Relaxed structures from a DFT study of these cases, among others:
- the reaction AlBr2* + F* + HBr(g) → AlBr3* + HF(g) at a top Al atom (originally bonded to 5 F) on α-AlF3(01-12) at its fivefold site
- the reaction AlBr3* → Al vacancy + AlBr3(g) at a top Al atom (originally bonded to 5 F) on α-AlF3(01-12) at its fivefold site
- the reaction Al* + 3 F* → Al vacancy + AlF3(g) at a top Al atom (originally bonded to 5 F) on α-AlF3(01-12) at its fivefold site
- the reaction Al* + 3 F* + 3 HBr(g) → Al vacancy + AlBr3(g) + 3 HF(g) at a top Al atom (originally bonded to 5 F) on α-AlF3(01-12) at its fivefold site
- the vacancy left by removing a top Al atom (originally bonded to 5 F) and 3 F on α-AlF3(01-12) at its fivefold site
- the etch reaction AlF3(s) + 3 HBr(g) → AlBr3(g) + 3 HF(g) of bulk AlF3 (R-3c)
- gaseous AlBr3
- the reaction AlBr2* + F* + SiBr4(g) → AlBr3* + SiFBr3(g) at a top Al atom (originally bonded to 5 F) on α-AlF3(01-12) at its fivefold site

They can include metastable forms and reference structures, such as a clean host or a free molecule. Learned potentials proposed many of the starting structures, and made any amorphous part.

A slab (Al48Br3F141), relaxed in r2SCAN+rVV10 with the first 56 atoms held:
192
Lattice="13.872 0 0 0.5614 13.8607 0 0 0 30" pbc="T T F"
F 6.68 0.451 6
F 13.616 0.451 6.001
F 3.353 3.916 6
F 10.285 3.914 6.001
F 6.958 7.379 6.001
F 13.898 7.383 6
F 3.633 10.847 6
F 10.57 10.849 6
F 1.965 0.369 7.363
F 8.901 0.369 7.363
F 3.991 1.794 7.396
F 10.927 1.794 7.397
F 5.574 3.834 7.363
F 12.509 3.834 7.362
F 0.663 5.26 7.395
F 7.6 5.259 7.396
F 2.246 7.3 7.363
F 9.181 7.299 7.362
F 4.272 8.725 7.396
F 11.207 8.725 7.395
F 5.854 10.765 7.363
F 12.791 10.765 7.363
F 0.944 12.19 7.396
F 7.88 12.19 7.396
Al 0.153 0.141 7.579
Al 7.089 0.141 7.579
Al 3.762 3.606 7.579
Al 10.697 3.606 7.58
Al 0.434 7.072 7.579
Al 7.37 7.071 7.579
Al 4.042 10.536 7.579
Al 10.978 10.537 7.579
Al 3.605 0.18 7.966
Al 10.541 0.18 7.967
Al 0.277 3.646 7.966
Al 7.214 3.645 7.967
Al 3.886 7.111 7.966
Al 10.822 7.111 7.965
Al 0.559 10.576 7.966
Al 7.494 10.576 7.966
F 6.93 1.913 8.076
F 13.866 1.913 8.076
F 2.002 3.298 8.083
F 8.938 3.297 8.086
F 3.603 5.378 8.076
F 10.539 5.378 8.075
F 5.611 6.763 8.085
F 12.546 6.763 8.082
F 7.211 8.843 8.075
F 14.147 8.843 8.077
F 2.283 10.227 8.084
F 9.219 10.228 8.083
F 3.883 12.308 8.076
F 10.819 12.308 8.077
F 5.891 13.693 8.084
F 12.827 13.693 8.084
F 11.075 3.344 9.439
F 0.825 6.803 9.416
F 7.751 6.811 9.414
F 4.419 10.265 9.422
F 11.361 10.284 9.436
F 1.09 13.742 9.429
F 8.028 13.743 9.445
F 4.096 3.363 9.457
F 3.296 0.601 9.613
F 10.232 0.592 9.617
F 6.87 4.03 9.611
F 13.857 4.077 9.615
F 3.582 7.516 9.621
F 10.485 7.615 9.582
F 7.194 10.952 9.626
F 14.118 11.003 9.619
F 11.274 5.536 10.686
F 9.036 4.049 10.758
F 12.692 7.567 10.842
F 5.468 0.583 10.904
F 12.395 0.594 10.882
F 0.663 2.024 10.935
F 5.747 7.532 10.887
F 7.889 8.919 10.94
F 0.966 8.957 10.882
F 2.41 11.004 10.885
F 9.356 10.959 10.923
F 4.559 12.401 10.868
F 7.617 1.985 10.991
F 2.107 4.061 10.962
F 4.27 5.47 10.963
F 11.496 12.408 10.964
Al 0.271 0.279 11.144
Al 0.562 7.216 11.12
Al 7.499 7.175 11.134
Al 4.164 10.67 11.138
Al 7.218 0.242 11.192
Al 3.876 3.728 11.215
Al 10.785 3.823 11.197
Al 11.106 10.659 11.155
Al 3.75 0.272 11.338
Al 10.675 0.322 11.346
Al 7.378 3.735 11.345
Al 10.969 7.185 11.26
Al 0.381 3.762 11.351
Al 4.032 7.211 11.356
Al 7.631 10.645 11.373
Al 0.703 10.68 11.351
F 3.476 2.019 11.619
F 10.433 2.064 11.633
F 5.61 3.363 11.578
F 12.535 3.443 11.613
F 7.095 5.496 11.567
F 14.032 5.529 11.625
F 2.27 6.895 11.615
F 9.228 6.87 11.577
F 10.739 8.948 11.627
F 3.762 8.979 11.603
F 5.872 10.331 11.629
F 12.825 10.345 11.626
F 7.384 12.386 11.588
F 14.317 12.438 11.63
F 2.544 13.805 11.599
F 9.516 13.785 11.622
F 10.483 4.494 12.728
F 6.949 0.515 12.941
F 13.805 0.731 12.899
F 7.204 7.556 12.911
F 14.113 7.683 12.86
F 10.794 11.03 12.94
F 3.847 11.144 12.878
F 3.51 4.127 12.971
F 11.407 6.947 13.002
F 4.692 13.837 13.041
F 11.106 0.054 13.093
F 7.895 3.629 13.073
F 4.44 7.002 13.069
F 1.081 10.404 13.088
F 8.003 10.387 13.114
F 0.69 3.511 13.154
F 5.762 4.478 13.75
F 2.122 0.608 14.281
F 4.318 2.168 14.329
F 9.35 7.526 14.345
F 2.412 7.641 14.335
F 1.079 5.61 14.431
F 4.545 9.121 14.416
F 12.914 10.915 14.423
Al 0.399 0.411 14.527
F 9.066 0.62 14.45
Al 0.698 7.332 14.485
Al 4.242 10.85 14.533
F 5.991 11.048 14.475
F 1.169 12.528 14.468
F 8.169 12.492 14.509
Al 4.246 3.937 14.621
Al 7.591 7.324 14.569
Al 11.182 10.778 14.593
Al 7.275 0.375 14.699
F 6.899 2.119 14.652
Al 11.128 7.218 14.715
Al 3.867 0.439 14.843
Al 7.133 3.868 14.754
F 7.794 5.586 14.845
F 11.409 8.991 14.804
Al 10.839 0.374 14.862
Br 11.078 2.798 14.915
Al 0.844 3.819 14.912
Al 4.151 7.386 14.889
Al 0.828 10.755 14.925
F 12.916 6.972 15.002
Al 7.744 10.793 14.959
F 5.586 0.009 15.067
F 3.88 5.612 15.083
F 5.942 7.11 15.137
F 2.616 10.487 15.12
F 4.066 12.482 15.126
F 12.629 0.143 15.158
F 0.415 2.049 15.176
F 0.523 8.948 15.155
F 7.531 8.967 15.161
F 9.568 10.505 15.181
F 11.131 12.453 15.151
F 2.536 3.6 15.282
F 5.615 3.841 15.882
F 8.389 3.478 15.984
F 10.705 6.281 15.998
F 13.71 4.31 16.117
F 3.476 0.89 16.4
F 3.787 7.794 16.465
F 0.471 11.156 16.502
F 10.461 0.669 16.589
F 7.451 11.109 16.566
Al 9.507 2.254 16.799
Br 7.633 0.718 17.159
Br 10.153 3.206 18.707

A slab (Al48Br3F141), relaxed in r2SCAN+rVV10 with the first 56 atoms held:
192
Lattice="13.872 0 0 0.5614 13.8607 0 0 0 30" pbc="T T F"
F 6.68 0.451 6
F 13.616 0.451 6.001
F 3.353 3.916 6
F 10.285 3.914 6.001
F 6.958 7.379 6.001
F 13.898 7.383 6
F 3.633 10.847 6
F 10.57 10.849 6
F 1.965 0.369 7.363
F 8.901 0.369 7.363
F 3.991 1.794 7.396
F 10.927 1.794 7.397
F 5.574 3.834 7.363
F 12.509 3.834 7.362
F 0.663 5.26 7.395
F 7.6 5.259 7.396
F 2.246 7.3 7.363
F 9.181 7.299 7.362
F 4.272 8.725 7.396
F 11.207 8.725 7.395
F 5.854 10.765 7.363
F 12.791 10.765 7.363
F 0.944 12.19 7.396
F 7.88 12.19 7.396
Al 0.153 0.141 7.579
Al 7.089 0.141 7.579
Al 3.762 3.606 7.579
Al 10.697 3.606 7.58
Al 0.434 7.072 7.579
Al 7.37 7.071 7.579
Al 4.042 10.536 7.579
Al 10.978 10.537 7.579
Al 3.605 0.18 7.966
Al 10.541 0.18 7.967
Al 0.277 3.646 7.966
Al 7.214 3.645 7.967
Al 3.886 7.111 7.966
Al 10.822 7.111 7.965
Al 0.559 10.576 7.966
Al 7.494 10.576 7.966
F 6.93 1.913 8.076
F 13.866 1.913 8.076
F 2.002 3.298 8.083
F 8.938 3.297 8.086
F 3.603 5.378 8.076
F 10.539 5.378 8.075
F 5.611 6.763 8.085
F 12.546 6.763 8.082
F 7.211 8.843 8.075
F 14.147 8.843 8.077
F 2.283 10.227 8.084
F 9.219 10.228 8.083
F 3.883 12.308 8.076
F 10.819 12.308 8.077
F 5.891 13.693 8.084
F 12.827 13.693 8.084
F 0.822 6.804 9.418
F 7.751 6.807 9.416
F 4.424 10.266 9.421
F 11.36 10.259 9.426
F 1.103 13.738 9.424
F 8.022 13.735 9.441
F 4.098 3.364 9.453
F 11.059 3.357 9.463
F 3.305 0.606 9.614
F 10.226 0.596 9.609
F 6.88 4.06 9.607
F 13.855 4.081 9.612
F 3.577 7.517 9.621
F 10.49 7.585 9.595
F 7.189 10.981 9.622
F 14.115 11.002 9.616
F 9.042 4.058 10.817
F 11.246 5.516 10.79
F 5.477 0.59 10.917
F 12.408 0.586 10.864
F 0.68 2.022 10.919
F 7.621 1.997 10.928
F 2.107 4.065 10.944
F 5.741 7.528 10.875
F 12.682 7.554 10.858
F 7.878 8.932 10.91
F 0.959 8.954 10.878
F 2.412 11 10.875
F 9.354 10.966 10.904
F 4.568 12.407 10.865
F 11.497 12.39 10.877
F 4.268 5.474 10.968
Al 0.28 0.279 11.139
Al 0.556 7.213 11.122
Al 7.492 7.186 11.128
Al 4.166 10.677 11.133
Al 11.108 10.66 11.141
Al 7.231 0.261 11.182
Al 3.867 3.731 11.207
Al 3.755 0.277 11.338
Al 10.689 0.291 11.326
Al 7.371 3.738 11.33
Al 0.38 3.757 11.343
Al 10.788 3.781 11.274
Al 10.96 7.185 11.288
Al 0.703 10.68 11.346
Al 4.027 7.217 11.355
Al 7.634 10.663 11.357
F 3.477 2.023 11.622
F 10.429 2.018 11.633
F 5.604 3.365 11.559
F 12.547 3.42 11.61
F 7.099 5.502 11.592
F 14.035 5.526 11.624
F 2.269 6.902 11.62
F 9.212 6.89 11.599
F 3.77 8.986 11.604
F 10.734 8.955 11.632
F 5.878 10.345 11.624
F 12.825 10.346 11.624
F 7.388 12.412 11.623
F 14.326 12.436 11.624
F 2.557 13.801 11.601
F 9.513 13.771 11.605
F 10.497 4.354 12.847
F 6.997 0.659 12.935
F 13.842 0.731 12.888
F 7.175 7.613 12.892
F 14.111 7.683 12.863
F 10.799 11.078 12.916
F 3.845 11.161 12.869
F 3.486 4.13 12.965
F 11.381 6.957 13.041
F 11.673 13.747 13.019
F 4.711 13.853 13.047
F 0.706 3.522 13.139
F 7.832 3.554 13.073
F 4.44 7.016 13.073
F 1.089 10.397 13.077
F 8.033 10.379 13.087
F 5.728 4.468 13.724
F 2.165 0.636 14.34
F 11.401 2.062 14.336
F 4.364 2.194 14.34
F 9.337 7.552 14.331
F 2.41 7.657 14.342
F 4.567 9.139 14.419
F 12.938 11.005 14.415
F 6.017 11.073 14.396
F 1.259 12.53 14.413
F 8.216 12.521 14.393
Al 0.426 0.412 14.517
F 9.13 0.704 14.483
F 1.059 5.63 14.467
Al 0.691 7.357 14.492
Al 7.581 7.378 14.54
Al 4.267 10.87 14.517
Al 4.214 3.957 14.613
Al 11.201 10.898 14.577
Al 7.369 0.394 14.654
Al 10.954 0.503 14.734
Al 7.108 3.897 14.72
F 7.759 5.616 14.724
Al 11.129 7.332 14.745
F 11.425 9.092 14.746
Al 3.924 0.452 14.85
F 7.044 2.136 14.901
Al 0.793 3.817 14.894
Al 4.15 7.408 14.888
Al 0.853 10.792 14.904
Al 7.768 10.831 14.896
F 5.669 0.052 15.028
F 12.905 7.021 15.015
F 3.876 5.63 15.084
F 5.949 7.14 15.147
F 0.526 8.985 15.144
F 2.646 10.503 15.109
F 4.132 12.496 15.139
F 12.703 0.058 15.164
F 0.411 2.051 15.168
F 7.538 9.014 15.151
F 9.585 10.577 15.167
F 11.135 12.555 15.165
F 2.505 3.615 15.271
F 5.627 3.891 15.872
F 13.588 4.289 16.045
F 10.694 6.63 16.169
F 3.608 0.9 16.424
Br 9.057 3.758 16.399
F 10.663 0.884 16.51
F 3.795 7.81 16.468
F 0.519 11.202 16.484
F 7.434 11.192 16.49
Br 7.679 0.229 17.233
Al 9.459 1.695 17.471
Br 10.165 2.012 19.553
